Relaxed structures from a DFT study of these cases:
- a 2-atom Pt cluster on bare α-Al2O3(0001)
- a single Pt adatom on bare α-Al2O3(0001)
- a 3-atom Pt cluster on bare α-Al2O3(0001)
- a 4-atom Pt cluster on bare α-Al2O3(0001)
- a 5-atom Pt cluster on bare α-Al2O3(0001)
- a 6-atom Pt cluster on bare α-Al2O3(0001)

They can include metastable forms and reference structures, such as a clean host or a free molecule. Learned potentials proposed many of the starting structures, and made any amorphous part.

A slab (Al56O84Pt6, net moment 2 μB), relaxed in rev-vdW-DF2 with the first 35 atoms held:
146
Lattice="12.5758 0 0 -6.2879 10.891 0 0 0 25.3" pbc="T T F"
Al 0.001 0 2
Al 8.085 1.556 2
Al 3.594 3.112 2
Al -0.897 4.668 2
Al 7.187 6.224 2
Al 2.696 7.78 2
Al -1.796 9.336 2
O 11.002 0.59 2.137
O 1.299 1.069 2.137
O 3.871 1.453 2.137
O 6.511 2.146 2.137
O 9.383 2.625 2.137
O -0.621 3.009 2.137
O 2.019 3.702 2.137
O 4.892 4.181 2.137
O 7.464 4.565 2.137
O -2.472 5.258 2.137
O 0.401 5.737 2.137
O 2.972 6.121 2.137
O 5.612 6.814 2.137
O -4.091 7.293 2.137
O -1.519 7.677 2.137
O 1.121 8.369 2.137
O 3.994 8.848 2.137
O 6.565 9.233 2.137
O -3.37 9.925 2.137
O -0.498 10.404 2.137
O 2.074 10.789 2.137
Al 5.39 1.038 3.002
Al 0.899 2.593 3.002
Al 8.984 4.149 3.002
Al 4.492 5.705 3.002
Al 0.001 7.261 3.002
Al -4.49 8.817 3.002
Al 3.594 10.373 3.002
Al 2.693 0.521 3.305
Al 10.783 2.07 3.306
Al 6.284 3.628 3.306
Al 1.8 5.183 3.306
Al -2.69 6.746 3.297
Al 5.39 8.304 3.304
Al 0.9 9.854 3.296
O 4.267 0.071 4.28
O 6.789 0.561 4.284
O 9.593 0.951 4.309
O -0.216 1.625 4.3
O 2.298 2.118 4.3
O 5.106 2.496 4.308
O 7.869 3.177 4.311
O 10.386 3.674 4.307
O 0.623 4.046 4.302
O 3.391 4.725 4.311
O 5.916 5.217 4.329
O 8.69 5.595 4.309
O -1.117 6.267 4.304
O 1.406 6.768 4.298
O 4.22 7.151 4.303
O 6.958 7.853 4.294
O -3.1 8.335 4.279
O -0.282 8.706 4.277
O 2.488 9.401 4.29
O 4.99 9.901 4.301
O -4.785 10.275 4.304
Al -1.805 9.338 5.149
Al -0.007 0.012 5.215
Al 8.062 1.544 5.195
Al 3.588 3.104 5.223
Al -0.87 4.65 5.213
Al 7.182 6.261 5.199
Al 2.711 7.776 5.179
Al 5.369 1.055 5.639
Al 0.913 2.585 5.631
Al 8.986 4.141 5.555
Al 4.505 5.683 5.638
Al 0.009 7.247 5.625
Al -4.513 8.85 5.641
Al 3.612 10.375 5.639
O -1.534 7.883 6.431
O 1.336 8.258 6.443
O -0.682 10.296 6.43
O 8.359 0.111 6.487
O 11.185 0.495 6.514
O 1.121 0.972 6.532
O 3.856 1.665 6.505
O 6.697 2.013 6.52
O -0.598 3.222 6.519
O 2.192 3.594 6.539
O -2.322 5.147 6.544
O 0.188 5.637 6.54
O 2.99 6.31 6.516
O 5.803 6.684 6.536
O 8.28 7.184 6.459
O 3.81 8.748 6.535
O 6.54 9.449 6.512
O -3.183 9.817 6.486
O 9.21 2.583 6.563
O 4.735 4.069 6.557
O 7.578 4.723 6.658
Al -2.709 6.794 7.333
Al 0.865 9.824 7.327
Al 2.707 0.493 7.55
Al 10.81 2.071 7.543
Al 1.798 5.187 7.548
Al 6.267 3.566 7.617
Al 5.398 8.323 7.561
Al -1.78 9.362 7.737
Al 8.077 1.536 7.809
Al 3.617 3.068 7.841
Al 7.182 6.273 7.848
Al 2.695 7.749 7.772
Al 6.297 10.872 7.828
Al -0.875 4.694 7.854
Al 8.95 4.128 8.325
O -2.99 8.238 8.548
O -0.249 8.844 8.483
O 1.555 6.687 8.642
O 2.293 9.333 8.649
O -2.153 10.85 8.643
O 6.939 0.407 8.676
O 9.608 1.127 8.653
O -0.396 1.517 8.709
O 2.482 1.98 8.72
O 5.117 2.604 8.731
O 7.681 3.039 8.706
O -2.027 3.585 8.651
O 0.628 4.26 8.728
O 3.203 4.617 8.704
O 6.087 5.119 8.723
O 8.781 5.84 8.672
O 4.207 7.37 8.699
O 6.817 7.799 8.685
O 5.139 9.8 8.735
O -4.758 10.443 8.678
O -1.257 6.281 8.762
Al 0.908 2.589 8.863
Al 4.497 5.701 8.867
Al 3.596 10.412 9.136
Al 0.098 7.346 9.326
Al -4.515 8.855 9.314
Al 5.341 0.986 9.357
Pt -2.601 6.96 10.293
Pt 1.189 10.049 10.304
Pt -1.617 8.963 11.531
Pt 0.678 7.981 11.633
Pt 5.801 0.325 11.707
Pt -4.064 8.457 11.691
